Relaxed structures from a DFT study of an adlayer of SiCl on Si-terminated IrSi(011) (axes b < a < c)

They can include metastable forms and reference structures, such as a clean host or a free molecule. Learned potentials proposed many of the starting structures, and made any amorphous part.

A slab (Cl8Ir48Si56), relaxed in rev-vdW-DF2 with the first 48 atoms held:
112
Lattice="13.176 0 0 -5.5698 11.9409 0 0 0 25" pbc="T T F"
Si 6.923 2.416 6
Si -0.296 2.818 6
Si 2.237 5.401 6
Si 8.194 5.803 6
Si -2.449 8.386 6
Si 3.507 8.788 6
Si 6.04 11.371 6
Si -1.179 11.774 6
Ir 0.398 0.6 6.788
Ir 4.62 2.107 6.788
Ir 8.888 3.585 6.788
Ir -0.066 5.092 6.788
Ir 4.201 6.571 6.788
Ir 8.423 8.078 6.788
Ir -0.485 9.556 6.788
Ir 3.737 11.063 6.788
Ir 6.696 0.194 7.05
Ir 10.963 1.672 7.05
Ir 2.009 3.179 7.05
Ir 6.277 4.657 7.05
Ir -2.677 6.164 7.05
Ir 1.59 7.643 7.05
Ir 5.812 9.15 7.05
Ir -3.096 10.628 7.05
Si 2.703 0.961 7.837
Si 8.66 1.364 7.837
Si 11.193 3.947 7.837
Si 3.973 4.349 7.837
Si 6.506 6.932 7.837
Si -0.713 7.334 7.837
Si 1.82 9.917 7.837
Si 7.777 10.319 7.837
Si 12.434 0.724 8.916
Si 5.215 1.126 8.916
Si 7.747 3.709 8.916
Si 0.528 4.111 8.916
Si 3.061 6.694 8.916
Si 9.018 7.096 8.916
Si -1.625 9.68 8.916
Si 4.331 10.082 8.916
Ir 10.131 0.415 9.704
Ir 1.222 1.894 9.704
Ir 5.444 3.401 9.704
Ir 9.712 4.879 9.704
Ir 0.758 6.386 9.704
Ir 5.025 7.864 9.704
Ir -3.929 9.371 9.704
Ir 0.339 10.849 9.704
Ir 3.298 0 9.973
Ir 7.548 1.516 10.021
Ir -1.388 2.987 9.977
Ir 2.862 4.501 10.019
Ir 7.101 5.971 9.973
Ir -1.825 7.487 10.021
Ir 2.415 8.958 9.976
Ir 6.665 10.471 10.02
Si 9.522 2.673 10.717
Si 4.836 5.659 10.717
Si 0.149 8.644 10.716
Si -4.537 11.628 10.716
Si 3.512 2.274 10.793
Si -1.176 5.261 10.792
Si 7.314 8.244 10.794
Si 2.627 11.232 10.792
Si 0.118 2.174 11.79
Si 8.607 5.163 11.789
Si 3.921 8.145 11.79
Si -0.766 11.133 11.789
Si 6.075 2.53 11.857
Si 1.39 5.516 11.857
Si -3.298 8.5 11.858
Si 5.194 11.486 11.857
Ir 6.737 0.322 12.775
Ir 11.036 1.817 12.802
Ir 2.051 3.307 12.768
Ir 6.351 4.804 12.794
Ir -2.636 6.293 12.776
Ir 1.663 7.788 12.799
Ir -1.032 8.769 12.85
Ir 5.854 9.278 12.774
Ir -3.022 10.774 12.794
Ir 8.341 2.799 12.851
Ir 3.656 5.785 12.852
Ir 7.459 11.755 12.851
Ir 4.166 1.422 13.09
Ir -0.522 4.403 13.085
Ir 7.969 7.392 13.091
Ir 3.281 10.374 13.085
Si 1.822 1.05 13.495
Si 10.309 4.035 13.491
Si 5.625 7.02 13.495
Si 0.936 10.005 13.49
Si 9.085 0.682 13.623
Si 4.4 3.669 13.624
Si -0.287 6.652 13.622
Si 8.204 9.64 13.625
Si 12.449 1.332 14.645
Si 7.754 4.317 14.643
Si 3.07 7.303 14.645
Si -1.618 10.287 14.642
Si 5.428 0.207 14.749
Si 0.748 3.193 14.744
Si 4.547 9.164 14.748
Si 9.23 6.177 14.75
Cl 11.781 0.863 16.545
Cl 7.06 3.861 16.537
Cl 2.382 6.851 16.542
Cl -2.307 9.827 16.538
Cl 6.114 0.572 16.661
Cl 1.441 3.562 16.651
Cl 9.918 6.542 16.661
Cl 5.224 9.534 16.66

A slab (Cl8Ir48Si56), relaxed in rev-vdW-DF2 with the first 48 atoms held:
112
Lattice="13.176 0 0 -5.5698 11.9409 0 0 0 25" pbc="T T F"
Si 6.923 2.416 6
Si -0.296 2.818 6
Si 2.237 5.401 6
Si 8.194 5.803 6
Si -2.449 8.386 6
Si 3.507 8.788 6
Si 6.04 11.371 6
Si -1.179 11.774 6
Ir 0.398 0.6 6.788
Ir 4.62 2.107 6.788
Ir 8.888 3.585 6.788
Ir -0.066 5.092 6.788
Ir 4.201 6.571 6.788
Ir 8.423 8.078 6.788
Ir -0.485 9.556 6.788
Ir 3.737 11.063 6.788
Ir 6.696 0.194 7.05
Ir 10.963 1.672 7.05
Ir 2.009 3.179 7.05
Ir 6.277 4.657 7.05
Ir -2.677 6.164 7.05
Ir 1.59 7.643 7.05
Ir 5.812 9.15 7.05
Ir -3.096 10.628 7.05
Si 2.703 0.961 7.837
Si 8.66 1.364 7.837
Si 11.193 3.947 7.837
Si 3.973 4.349 7.837
Si 6.506 6.932 7.837
Si -0.713 7.334 7.837
Si 1.82 9.917 7.837
Si 7.777 10.319 7.837
Si 12.434 0.724 8.916
Si 5.215 1.126 8.916
Si 7.747 3.709 8.916
Si 0.528 4.111 8.916
Si 3.061 6.694 8.916
Si 9.018 7.096 8.916
Si -1.625 9.68 8.916
Si 4.331 10.082 8.916
Ir 10.131 0.415 9.704
Ir 1.222 1.894 9.704
Ir 5.444 3.401 9.704
Ir 9.712 4.879 9.704
Ir 0.758 6.386 9.704
Ir 5.025 7.864 9.704
Ir -3.929 9.371 9.704
Ir 0.339 10.849 9.704
Ir -1.367 3.003 9.916
Ir 3.29 0.003 9.991
Ir 7.542 1.524 10.035
Ir 2.863 4.513 9.959
Ir 7.103 5.972 9.977
Ir -1.826 7.477 10.025
Ir 2.427 8.976 10.022
Ir 6.656 10.451 9.976
Si 9.532 2.681 10.703
Si 4.829 5.642 10.719
Si 0.149 8.629 10.715
Si 2.615 11.265 10.744
Si 3.503 2.283 10.756
Si -1.157 5.24 10.805
Si 7.331 8.235 10.774
Si -4.575 11.623 10.783
Si 0.146 2.069 11.825
Si 8.587 5.078 11.796
Si 3.905 8.032 11.786
Si -0.794 11.093 11.791
Si 5.167 11.412 11.809
Si 6.053 2.46 11.874
Si 1.366 5.502 11.859
Si -3.316 8.46 11.861
Ir 11.025 1.798 12.483
Ir 2.092 3.319 12.59
Ir 5.864 9.22 12.68
Ir 6.73 0.265 12.801
Ir 6.328 4.73 12.769
Ir -2.66 6.21 12.775
Ir -1.069 8.718 12.828
Ir -3.077 10.743 12.785
Ir 8.336 2.693 12.852
Ir 3.667 5.791 12.882
Ir 1.617 7.724 12.878
Ir 3.241 10.211 12.867
Ir 4.082 1.332 13.029
Ir 7.404 11.763 12.994
Ir -0.525 4.308 13.09
Ir 7.955 7.344 13.071
Si 10.338 3.894 13.467
Si 5.642 6.979 13.543
Si 0.899 9.957 13.45
Si 4.341 3.599 13.561
Si -0.327 6.571 13.623
Si 8.18 9.606 13.596
Si 9.093 0.551 13.752
Si 1.729 1.103 13.756
Si 11.318 0.615 14.579
Si 7.741 4.197 14.617
Si 4.539 9.198 14.641
Si -1.673 10.226 14.624
Si 5.347 0.162 14.72
Si 0.851 3.114 14.677
Si 9.176 6.085 14.725
Si 3.094 7.318 14.684
Cl 11.693 1.642 16.366
Cl 1.607 3.757 16.496
Cl 7.017 3.763 16.503
Cl -2.364 9.743 16.511
Cl 5.149 9.862 16.507
Cl 9.835 6.477 16.64
Cl 2.523 6.978 16.638
Cl 5.928 0.573 16.654

A slab (Cl9Ir48Si57), relaxed in rev-vdW-DF2 with the first 48 atoms held:
114
Lattice="13.176 0 0 -5.5698 11.9409 0 0 0 25" pbc="T T F"
Si 6.923 2.416 6
Si -0.296 2.818 6
Si 2.237 5.401 6
Si 8.194 5.803 6
Si -2.449 8.386 6
Si 3.507 8.788 6
Si 6.04 11.371 6
Si -1.179 11.774 6
Ir 0.398 0.6 6.788
Ir 4.62 2.107 6.788
Ir 8.888 3.585 6.788
Ir -0.066 5.092 6.788
Ir 4.201 6.571 6.788
Ir 8.423 8.078 6.788
Ir -0.485 9.556 6.788
Ir 3.737 11.063 6.788
Ir 6.696 0.194 7.05
Ir 10.963 1.672 7.05
Ir 2.009 3.179 7.05
Ir 6.277 4.657 7.05
Ir -2.677 6.164 7.05
Ir 1.59 7.643 7.05
Ir 5.812 9.15 7.05
Ir -3.096 10.628 7.05
Si 2.703 0.961 7.837
Si 8.66 1.364 7.837
Si 11.193 3.947 7.837
Si 3.973 4.349 7.837
Si 6.506 6.932 7.837
Si -0.713 7.334 7.837
Si 1.82 9.917 7.837
Si 7.777 10.319 7.837
Si 12.434 0.724 8.916
Si 5.215 1.126 8.916
Si 7.747 3.709 8.916
Si 0.528 4.111 8.916
Si 3.061 6.694 8.916
Si 9.018 7.096 8.916
Si -1.625 9.68 8.916
Si 4.331 10.082 8.916
Ir 10.131 0.415 9.704
Ir 1.222 1.894 9.704
Ir 5.444 3.401 9.704
Ir 9.712 4.879 9.704
Ir 0.758 6.386 9.704
Ir 5.025 7.864 9.704
Ir -3.929 9.371 9.704
Ir 0.339 10.849 9.704
Ir 7.536 1.518 10.024
Ir -1.373 2.997 9.954
Ir 2.856 4.501 10.01
Ir 7.109 5.974 9.954
Ir -1.842 7.462 10.036
Ir 2.423 8.971 10.024
Ir 6.658 10.466 10.026
Ir -2.271 11.933 9.969
Si 9.523 2.678 10.706
Si 4.827 5.658 10.697
Si 0.147 8.626 10.7
Si 2.608 11.257 10.742
Si -4.533 11.619 10.703
Si 3.506 2.264 10.779
Si -1.182 5.254 10.775
Si 7.313 8.234 10.768
Si 0.098 2.084 11.795
Si 6.037 2.45 11.842
Si 8.608 5.1 11.803
Si 3.894 8.043 11.792
Si -0.794 11.058 11.772
Si 1.355 5.478 11.859
Si -3.338 8.389 11.856
Si 5.12 11.411 11.865
Ir 10.965 1.772 12.56
Ir 6.292 4.75 12.63
Ir 2.042 3.255 12.72
Ir 5.824 9.229 12.736
Ir 6.702 0.247 12.763
Ir 8.289 2.734 12.814
Ir 3.627 5.759 12.846
Ir -1.089 8.667 12.776
Ir -3.039 10.703 12.755
Ir 7.414 11.708 12.791
Ir 1.603 7.705 12.882
Ir 3.203 10.229 12.912
Ir -0.559 4.288 12.984
Ir -2.709 6.17 12.972
Ir 4.16 1.368 13.072
Ir 7.911 7.354 13.055
Si 1.835 0.989 13.467
Si 5.605 6.96 13.519
Si 0.859 9.927 13.483
Si 4.363 3.628 13.58
Si 10.302 3.872 13.572
Si -0.343 6.542 13.611
Si 8.171 9.592 13.566
Si 8.963 0.574 13.7
Si 7.544 4.208 14.57
Si -1.634 10.15 14.601
Si 5.384 0.108 14.734
Si 0.678 3.085 14.682
Si 3.083 7.263 14.679
Si 4.485 9.191 14.671
Si 8.95 6.095 14.797
Si 10.796 1.245 14.938
Si -0.125 0.79 15.014
Cl 10.417 3.187 15.966
Cl 6.561 3.736 16.343
Cl -2.111 9.498 16.497
Cl 5.039 9.884 16.538
Cl 6.118 0.377 16.646
Cl 1.393 3.62 16.552
Cl 2.523 6.821 16.616
Cl -4.913 11.751 16.676
Cl 9.377 6.555 16.765

A slab (Cl9Ir48Si57), relaxed in rev-vdW-DF2 with the first 48 atoms held:
114
Lattice="13.176 0 0 -5.5698 11.9409 0 0 0 25" pbc="T T F"
Si 6.923 2.416 6
Si -0.296 2.818 6
Si 2.237 5.401 6
Si 8.194 5.803 6
Si -2.449 8.386 6
Si 3.507 8.788 6
Si 6.04 11.371 6
Si -1.179 11.774 6
Ir 0.398 0.6 6.788
Ir 4.62 2.107 6.788
Ir 8.888 3.585 6.788
Ir -0.066 5.092 6.788
Ir 4.201 6.571 6.788
Ir 8.423 8.078 6.788
Ir -0.485 9.556 6.788
Ir 3.737 11.063 6.788
Ir 6.696 0.194 7.05
Ir 10.963 1.672 7.05
Ir 2.009 3.179 7.05
Ir 6.277 4.657 7.05
Ir -2.677 6.164 7.05
Ir 1.59 7.643 7.05
Ir 5.812 9.15 7.05
Ir -3.096 10.628 7.05
Si 2.703 0.961 7.837
Si 8.66 1.364 7.837
Si 11.193 3.947 7.837
Si 3.973 4.349 7.837
Si 6.506 6.932 7.837
Si -0.713 7.334 7.837
Si 1.82 9.917 7.837
Si 7.777 10.319 7.837
Si 12.434 0.724 8.916
Si 5.215 1.126 8.916
Si 7.747 3.709 8.916
Si 0.528 4.111 8.916
Si 3.061 6.694 8.916
Si 9.018 7.096 8.916
Si -1.625 9.68 8.916
Si 4.331 10.082 8.916
Ir 10.131 0.415 9.704
Ir 1.222 1.894 9.704
Ir 5.444 3.401 9.704
Ir 9.712 4.879 9.704
Ir 0.758 6.386 9.704
Ir 5.025 7.864 9.704
Ir -3.929 9.371 9.704
Ir 0.339 10.849 9.704
Ir -2.285 11.932 9.948
Ir 7.555 1.505 10.03
Ir -1.383 2.994 9.986
Ir 2.858 4.498 10.015
Ir 7.095 5.964 9.966
Ir -1.827 7.494 10.022
Ir 2.423 8.953 9.957
Ir 6.667 10.478 10.011
Si 9.527 2.668 10.708
Si 0.158 8.649 10.703
Si -4.547 11.63 10.724
Si 3.512 2.266 10.796
Si -1.177 5.272 10.763
Si 4.83 5.665 10.753
Si 7.319 8.238 10.78
Si 2.646 11.202 10.868
Si 0.125 2.165 11.796
Si 6.082 2.525 11.842
Si 8.608 5.158 11.772
Si 3.918 8.095 11.818
Si -3.321 8.506 11.847
Si -0.799 11.19 11.761
Si 1.404 5.512 11.863
Si 5.194 11.484 11.862
Ir 1.611 7.821 12.722
Ir 5.858 9.292 12.693
Ir 6.735 0.326 12.787
Ir 11.03 1.796 12.815
Ir 8.341 2.763 12.831
Ir 2.051 3.314 12.778
Ir 6.381 4.809 12.751
Ir -2.642 6.281 12.755
Ir -1.081 8.763 12.806
Ir -3.025 10.797 12.765
Ir 3.645 5.803 12.874
Ir 7.477 11.781 12.895
Ir -0.54 4.381 13.03
Ir 4.175 1.451 13.115
Ir 7.991 7.414 13.081
Ir 3.245 10.319 13.288
Si 0.84 10.039 13.4
Si 1.842 1.063 13.51
Si 10.289 4.027 13.462
Si 4.435 3.69 13.601
Si -0.315 6.645 13.565
Si 5.715 7.017 13.611
Si 8.211 9.653 13.633
Si 9.087 0.669 13.667
Si 7.765 4.278 14.614
Si -1.637 10.274 14.616
Si 12.441 1.381 14.675
Si 0.727 3.259 14.732
Si 9.216 6.164 14.734
Si 5.401 0.209 14.765
Si 2.435 8.467 14.849
Si 4.834 9.205 14.764
Si 3.927 6.703 15.097
Cl 7.197 3.712 16.516
Cl -2.362 9.796 16.493
Cl 11.721 0.978 16.576
Cl 1.304 3.945 16.59
Cl 9.946 6.486 16.639
Cl 1.338 8.845 16.573
Cl 5.59 9.545 16.644
Cl 6.057 0.526 16.694
Cl 4.311 5.935 16.973

A slab (Cl9Ir48Si57), relaxed in rev-vdW-DF2 with the first 48 atoms held:
114
Lattice="13.176 0 0 -5.5698 11.9409 0 0 0 25" pbc="T T F"
Si 6.923 2.416 6
Si -0.296 2.818 6
Si 2.237 5.401 6
Si 8.194 5.803 6
Si -2.449 8.386 6
Si 3.507 8.788 6
Si 6.04 11.371 6
Si -1.179 11.774 6
Ir 0.398 0.6 6.788
Ir 4.62 2.107 6.788
Ir 8.888 3.585 6.788
Ir -0.066 5.092 6.788
Ir 4.201 6.571 6.788
Ir 8.423 8.078 6.788
Ir -0.485 9.556 6.788
Ir 3.737 11.063 6.788
Ir 6.696 0.194 7.05
Ir 10.963 1.672 7.05
Ir 2.009 3.179 7.05
Ir 6.277 4.657 7.05
Ir -2.677 6.164 7.05
Ir 1.59 7.643 7.05
Ir 5.812 9.15 7.05
Ir -3.096 10.628 7.05
Si 2.703 0.961 7.837
Si 8.66 1.364 7.837
Si 11.193 3.947 7.837
Si 3.973 4.349 7.837
Si 6.506 6.932 7.837
Si -0.713 7.334 7.837
Si 1.82 9.917 7.837
Si 7.777 10.319 7.837
Si 12.434 0.724 8.916
Si 5.215 1.126 8.916
Si 7.747 3.709 8.916
Si 0.528 4.111 8.916
Si 3.061 6.694 8.916
Si 9.018 7.096 8.916
Si -1.625 9.68 8.916
Si 4.331 10.082 8.916
Ir 10.131 0.415 9.704
Ir 1.222 1.894 9.704
Ir 5.444 3.401 9.704
Ir 9.712 4.879 9.704
Ir 0.758 6.386 9.704
Ir 5.025 7.864 9.704
Ir -3.929 9.371 9.704
Ir 0.339 10.849 9.704
Ir 11.779 2.956 9.937
Ir -1.829 7.472 9.934
Ir 3.309 0.011 9.973
Ir 7.542 1.515 10.049
Ir 2.867 4.519 10.012
Ir 7.106 5.965 9.953
Ir 2.387 8.958 9.968
Ir 6.673 10.461 10.029
Si 3.499 2.296 10.745
Si 4.85 5.664 10.71
Si -4.525 11.624 10.7
Si 9.531 2.678 10.759
Si -1.132 5.225 10.768
Si 0.077 8.639 10.83
Si 2.625 11.227 10.781
Si 7.356 8.209 10.871
Si 0.107 2.189 11.771
Si 8.567 5.066 11.835
Si 1.378 5.51 11.837
Si 3.901 8.177 11.757
Si -3.24 8.502 11.797
Si -0.761 11.173 11.807
Si 5.202 11.493 11.842
Si 6.058 2.51 11.88
Ir -2.63 6.205 12.472
Ir 2.07 3.304 12.712
Ir 6.304 4.866 12.737
Ir 1.647 7.821 12.727
Ir -2.99 10.778 12.741
Ir 11.062 1.856 12.768
Ir 8.263 2.77 12.817
Ir 3.617 5.806 12.818
Ir 5.873 9.269 12.759
Ir 7.454 11.725 12.808
Ir 6.7 0.277 12.917
Ir 4.135 1.422 13.01
Ir -0.453 4.416 13.129
Ir 3.285 10.382 13.066
Ir 8.03 7.363 13.323
Ir -1.103 8.682 13.3
Si 5.575 7.056 13.434
Si 1.795 1.051 13.473
Si 0.922 9.97 13.514
Si 9.113 0.699 13.568
Si 4.387 3.684 13.575
Si 8.235 9.656 13.615
Si 10.445 4.08 13.667
Si -0.141 6.593 13.755
Si -2.946 7.415 14.444
Si 12.48 1.306 14.603
Si 3.06 7.331 14.605
Si 0.806 3.164 14.725
Si 4.541 9.185 14.738
Si 5.277 0.34 14.809
Si 7.325 5.603 14.844
Si -1.792 10.449 14.776
Si 8.668 3.741 15.019
Cl -2.704 6.699 16.386
Cl 11.975 0.763 16.527
Cl 6.089 5.912 16.51
Cl 2.277 6.863 16.464
Cl 1.581 3.476 16.61
Cl -2.827 10.297 16.582
Cl 5.68 1.175 16.65
Cl 5.161 9.558 16.665
Cl 8.814 2.67 16.778

A slab (Cl10Ir48Si58), relaxed in rev-vdW-DF2 with the first 48 atoms held:
116
Lattice="13.176 0 0 -5.5698 11.9409 0 0 0 25" pbc="T T F"
Si 6.923 2.416 6
Si -0.296 2.818 6
Si 2.237 5.401 6
Si 8.194 5.803 6
Si -2.449 8.386 6
Si 3.507 8.788 6
Si 6.04 11.371 6
Si -1.179 11.774 6
Ir 0.398 0.6 6.788
Ir 4.62 2.107 6.788
Ir 8.888 3.585 6.788
Ir -0.066 5.092 6.788
Ir 4.201 6.571 6.788
Ir 8.423 8.078 6.788
Ir -0.485 9.556 6.788
Ir 3.737 11.063 6.788
Ir 6.696 0.194 7.05
Ir 10.963 1.672 7.05
Ir 2.009 3.179 7.05
Ir 6.277 4.657 7.05
Ir -2.677 6.164 7.05
Ir 1.59 7.643 7.05
Ir 5.812 9.15 7.05
Ir -3.096 10.628 7.05
Si 2.703 0.961 7.837
Si 8.66 1.364 7.837
Si 11.193 3.947 7.837
Si 3.973 4.349 7.837
Si 6.506 6.932 7.837
Si -0.713 7.334 7.837
Si 1.82 9.917 7.837
Si 7.777 10.319 7.837
Si 12.434 0.724 8.916
Si 5.215 1.126 8.916
Si 7.747 3.709 8.916
Si 0.528 4.111 8.916
Si 3.061 6.694 8.916
Si 9.018 7.096 8.916
Si -1.625 9.68 8.916
Si 4.331 10.082 8.916
Ir 10.131 0.415 9.704
Ir 1.222 1.894 9.704
Ir 5.444 3.401 9.704
Ir 9.712 4.879 9.704
Ir 0.758 6.386 9.704
Ir 5.025 7.864 9.704
Ir -3.929 9.371 9.704
Ir 0.339 10.849 9.704
Ir 7.078 5.957 9.94
Ir -2.295 11.927 9.94
Ir 7.553 1.509 10.029
Ir -1.377 2.989 9.961
Ir 2.85 4.486 9.969
Ir -1.82 7.479 10.029
Ir 2.426 8.959 9.961
Ir 6.653 10.457 9.969
Si 9.532 2.675 10.697
Si 0.159 8.646 10.697
Si 3.517 2.261 10.782
Si -1.15 5.242 10.845
Si 4.795 5.671 10.779
Si 7.321 8.231 10.782
Si 2.653 11.212 10.845
Si -4.578 11.641 10.779
Si 8.585 5.234 11.745
Si -0.788 11.205 11.745
Si 0.136 2.131 11.827
Si 6.072 2.544 11.835
Si 3.94 8.101 11.827
Si -3.301 8.514 11.835
Si 1.437 5.518 11.857
Si 5.24 11.488 11.857
Ir 10.993 1.833 12.717
Ir 2.072 3.347 12.693
Ir 6.383 4.848 12.712
Ir 1.62 7.803 12.717
Ir 5.875 9.317 12.693
Ir -2.989 10.819 12.712
Ir 6.734 0.331 12.775
Ir 8.309 2.778 12.806
Ir -2.639 6.301 12.775
Ir -1.064 8.748 12.806
Ir 3.69 5.874 12.958
Ir 7.493 11.844 12.958
Ir 4.203 1.49 13.098
Ir 8.006 7.46 13.098
Ir -0.566 4.349 13.221
Ir 3.238 10.32 13.222
Si 10.212 4.072 13.381
Si 0.839 10.043 13.381
Si 9.077 0.676 13.602
Si 4.445 3.727 13.602
Si -0.296 6.647 13.602
Si 8.248 9.697 13.602
Si 1.953 1.078 13.672
Si 5.756 7.049 13.672
Si 7.729 4.303 14.59
Si -1.644 10.274 14.59
Si 5.381 0.219 14.752
Si 11.845 2.469 14.817
Si 1.015 3.341 14.752
Si 9.184 6.189 14.752
Si 2.472 8.44 14.817
Si 4.818 9.311 14.752
Si 0.237 0.802 15.222
Si 4.04 6.773 15.221
Cl 10.72 2.908 16.513
Cl 7.035 3.767 16.459
Cl 1.347 8.879 16.513
Cl -2.338 9.737 16.459
Cl 1.664 4.021 16.58
Cl 5.467 9.991 16.58
Cl 6.043 0.536 16.679
Cl 9.846 6.506 16.679
Cl 0.59 0.265 17.189
Cl 4.393 6.235 17.189

A slab (Cl10Ir48Si58), relaxed in rev-vdW-DF2 with the first 48 atoms held:
116
Lattice="13.176 0 0 -5.5698 11.9409 0 0 0 25" pbc="T T F"
Si 6.923 2.416 6
Si -0.296 2.818 6
Si 2.237 5.401 6
Si 8.194 5.803 6
Si -2.449 8.386 6
Si 3.507 8.788 6
Si 6.04 11.371 6
Si -1.179 11.774 6
Ir 0.398 0.6 6.788
Ir 4.62 2.107 6.788
Ir 8.888 3.585 6.788
Ir -0.066 5.092 6.788
Ir 4.201 6.571 6.788
Ir 8.423 8.078 6.788
Ir -0.485 9.556 6.788
Ir 3.737 11.063 6.788
Ir 6.696 0.194 7.05
Ir 10.963 1.672 7.05
Ir 2.009 3.179 7.05
Ir 6.277 4.657 7.05
Ir -2.677 6.164 7.05
Ir 1.59 7.643 7.05
Ir 5.812 9.15 7.05
Ir -3.096 10.628 7.05
Si 2.703 0.961 7.837
Si 8.66 1.364 7.837
Si 11.193 3.947 7.837
Si 3.973 4.349 7.837
Si 6.506 6.932 7.837
Si -0.713 7.334 7.837
Si 1.82 9.917 7.837
Si 7.777 10.319 7.837
Si 12.434 0.724 8.916
Si 5.215 1.126 8.916
Si 7.747 3.709 8.916
Si 0.528 4.111 8.916
Si 3.061 6.694 8.916
Si 9.018 7.096 8.916
Si -1.625 9.68 8.916
Si 4.331 10.082 8.916
Ir 10.131 0.415 9.704
Ir 1.222 1.894 9.704
Ir 5.444 3.401 9.704
Ir 9.712 4.879 9.704
Ir 0.758 6.386 9.704
Ir 5.025 7.864 9.704
Ir -3.929 9.371 9.704
Ir 0.339 10.849 9.704
Ir 3.308 0.01 9.997
Ir 7.532 1.528 10.022
Ir -1.371 2.993 9.954
Ir 2.856 4.504 10.023
Ir 7.112 5.977 10.017
Ir -1.837 7.471 10.032
Ir 2.426 8.966 10.018
Ir 6.649 10.475 10.045
Si 9.532 2.65 10.707
Si 4.837 5.632 10.726
Si 7.301 8.274 10.72
Si 0.155 8.621 10.688
Si 2.61 11.266 10.707
Si -4.528 11.617 10.696
Si 3.506 2.286 10.758
Si -1.155 5.245 10.768
Si 0.096 2.066 11.796
Si 8.565 5.016 11.799
Si 3.888 8.024 11.787
Si -0.8 11.02 11.774
Si 6.038 2.494 11.873
Si 1.367 5.448 11.865
Si -3.372 8.405 11.861
Si 5.104 11.398 11.867
Ir 10.966 1.749 12.587
Ir 6.696 0.243 12.733
Ir 8.294 2.719 12.814
Ir 2.044 3.232 12.757
Ir -2.659 6.175 12.75
Ir 7.872 7.184 12.777
Ir -1.089 8.667 12.755
Ir 5.829 9.214 12.775
Ir 3.164 10.182 12.828
Ir -3.056 10.661 12.763
Ir 7.404 11.673 12.764
Ir 6.302 4.722 12.896
Ir 3.635 5.755 12.867
Ir 1.59 7.683 12.857
Ir 4.123 1.306 12.992
Ir -0.545 4.259 13.013
Si 1.8 0.952 13.44
Si 10.309 3.887 13.401
Si 5.594 6.96 13.478
Si 0.853 9.917 13.486
Si 4.347 3.568 13.609
Si -0.342 6.527 13.584
Si 8.953 0.515 13.679
Si 8.129 9.558 13.658
Si -1.64 10.138 14.597
Si 5.37 0.108 14.693
Si 0.641 3.014 14.711
Si 7.838 4.294 14.658
Si 3.035 7.285 14.687
Si 4.403 9.235 14.661
Si 9.594 6.009 14.94
Si -0.198 0.7 14.995
Si 10.724 1.152 14.985
Si 8.255 7.857 15.187
Cl 6.585 7.366 16.395
Cl 10.318 2.515 16.51
Cl 7.069 3.748 16.502
Cl -2.22 5.779 16.526
Cl -2.062 9.43 16.496
Cl 4.651 10.155 16.507
Cl 6.011 0.499 16.61
Cl 1.343 3.544 16.583
Cl 2.411 6.814 16.598
Cl -4.917 11.677 16.639

A slab (Cl10Ir48Si58), relaxed in rev-vdW-DF2 with the first 48 atoms held:
116
Lattice="13.176 0 0 -5.5698 11.9409 0 0 0 25" pbc="T T F"
Si 6.923 2.416 6
Si -0.296 2.818 6
Si 2.237 5.401 6
Si 8.194 5.803 6
Si -2.449 8.386 6
Si 3.507 8.788 6
Si 6.04 11.371 6
Si -1.179 11.774 6
Ir 0.398 0.6 6.788
Ir 4.62 2.107 6.788
Ir 8.888 3.585 6.788
Ir -0.066 5.092 6.788
Ir 4.201 6.571 6.788
Ir 8.423 8.078 6.788
Ir -0.485 9.556 6.788
Ir 3.737 11.063 6.788
Ir 6.696 0.194 7.05
Ir 10.963 1.672 7.05
Ir 2.009 3.179 7.05
Ir 6.277 4.657 7.05
Ir -2.677 6.164 7.05
Ir 1.59 7.643 7.05
Ir 5.812 9.15 7.05
Ir -3.096 10.628 7.05
Si 2.703 0.961 7.837
Si 8.66 1.364 7.837
Si 11.193 3.947 7.837
Si 3.973 4.349 7.837
Si 6.506 6.932 7.837
Si -0.713 7.334 7.837
Si 1.82 9.917 7.837
Si 7.777 10.319 7.837
Si 12.434 0.724 8.916
Si 5.215 1.126 8.916
Si 7.747 3.709 8.916
Si 0.528 4.111 8.916
Si 3.061 6.694 8.916
Si 9.018 7.096 8.916
Si -1.625 9.68 8.916
Si 4.331 10.082 8.916
Ir 10.131 0.415 9.704
Ir 1.222 1.894 9.704
Ir 5.444 3.401 9.704
Ir 9.712 4.879 9.704
Ir 0.758 6.386 9.704
Ir 5.025 7.864 9.704
Ir -3.929 9.371 9.704
Ir 0.339 10.849 9.704
Ir 3.315 0.022 10.023
Ir 7.549 1.496 10.042
Ir -1.384 2.99 9.981
Ir 2.852 4.525 10.024
Ir 7.114 5.978 10.013
Ir -1.825 7.493 10.037
Ir 2.409 8.931 9.958
Ir 6.662 10.483 10.017
Si 3.493 2.317 10.693
Si 9.531 2.661 10.687
Si 4.846 5.655 10.706
Si 7.308 8.263 10.748
Si 0.168 8.636 10.748
Si -4.534 11.624 10.703
Si -1.173 5.267 10.773
Si 2.63 11.179 10.871
Si 0.087 2.121 11.775
Si 6.074 2.471 11.825
Si 8.619 5.096 11.79
Si 3.861 8.099 11.808
Si -0.747 11.047 11.803
Si 1.362 5.525 11.882
Si -3.308 8.47 11.85
Si 5.15 11.443 11.863
Ir 2.019 3.268 12.707
Ir 5.848 9.225 12.702
Ir 6.718 0.298 12.821
Ir 11.016 1.79 12.794
Ir 8.339 2.767 12.79
Ir 6.342 4.699 12.845
Ir 3.643 5.696 12.783
Ir -2.628 6.279 12.78
Ir 1.636 7.802 12.818
Ir -3.097 10.723 12.797
Ir 7.411 11.719 12.8
Ir 4.076 1.308 12.858
Ir -1.063 8.786 12.858
Ir -0.538 4.373 13.026
Ir 7.947 7.302 12.992
Ir 3.297 10.359 13.211
Si 5.626 6.956 13.416
Si 1.761 1.016 13.478
Si 4.363 3.545 13.51
Si 10.3 4.013 13.501
Si 9.066 0.684 13.615
Si 8.149 9.575 13.571
Si -0.359 6.638 13.656
Si 0.879 10.016 13.699
Si 12.434 1.283 14.625
Si 5.223 0.284 14.68
Si 0.734 3.164 14.697
Si 7.83 4.195 14.652
Si 9.187 6.149 14.708
Si -1.702 10.275 14.651
Si 4.682 8.974 14.755
Si 3.889 6.458 15.068
Si 1.93 7.608 15.18
Si 2.287 9.835 15.534
Cl 0.1 6.753 16.073
Cl 11.781 0.781 16.522
Cl 5.709 9.276 16.539
Cl 5.272 1.091 16.578
Cl 7.632 3.454 16.567
Cl 1.52 3.597 16.566
Cl 9.725 6.588 16.65
Cl -2.346 9.792 16.556
Cl 4.789 5.495 16.669
Cl 2.553 11.035 17.194
